Relaxed point defects in ScRh4In3 (Im-3m)

Each is one defect in a periodic cell, named by the atoms that it adds and removes. Nearby atoms may have rearranged, and its site needn't be the most stable one. Unless it was free, the lattice is the bulk crystal's, which may come from another functional.

One In vacancy (In23Rh32Sc8), relaxed in r2SCAN:
63
Lattice="6.4005 6.4005 -6.4005 6.4005 6.4005 6.4005 6.4005 -6.4005 6.4005" pbc="T T T"
Rh 4.808 4.804 -4.788
Rh 7.993 4.804 -4.788
Sc 3.2 3.2 -3.2
In 6.4 3.2 -3.2
Rh 4.808 4.804 -1.613
Rh 7.993 4.804 -1.613
Rh 8.026 7.99 -1.59
In 3.2 0 0
In 9.601 0 0
Sc 12.801 0.013 0.013
In 3.208 3.2 -0.001
In 6.4 3.2 -0.003
In 9.593 3.2 -0.001
In 9.601 6.4 0
Sc 12.801 6.387 0.013
In 9.609 9.601 0.001
In 12.801 9.601 0.003
In 12.801 3.2 0.113
Rh 1.626 1.59 1.59
Rh 4.806 1.602 1.602
Rh 7.995 1.602 1.602
Rh 11.175 1.59 1.59
Rh 4.806 4.799 1.602
Rh 7.995 4.799 1.602
Rh 11.175 4.811 1.59
Rh 11.209 7.997 1.613
Rh 14.393 7.997 1.613
Sc 3.2 -3.2 3.2
In 6.4 -3.2 3.2
In 3.208 -0.001 3.2
In 6.4 -0.003 3.2
In 9.593 -0.001 3.2
In 12.801 0.113 3.2
In 6.4 3.2 3.2
Sc 9.706 3.2 3.2
Sc 15.896 3.2 3.2
In 12.801 6.288 3.2
In 9.593 6.402 3.2
Rh 4.808 -4.788 4.804
Rh 7.993 -4.788 4.804
Rh 4.808 -1.613 4.804
Rh 7.993 -1.613 4.804
Rh 4.806 1.602 4.799
Rh 7.995 1.602 4.799
Rh 11.175 1.59 4.811
Rh 4.806 4.799 4.799
Rh 7.995 4.799 4.799
Rh 11.175 4.811 4.811
Rh 14.426 4.811 4.811
Rh 11.209 7.997 4.788
Rh 14.393 7.997 4.788
In 12.801 3.2 6.288
In 9.601 0 6.4
Sc 12.801 0.013 6.387
In 9.593 3.2 6.402
Sc 12.801 6.387 6.387
Rh 8.026 -1.59 7.99
Rh 11.209 1.613 7.997
Rh 14.393 1.613 7.997
Rh 11.209 4.788 7.997
Rh 14.393 4.788 7.997
In 9.609 0.001 9.601
In 12.801 0.003 9.601
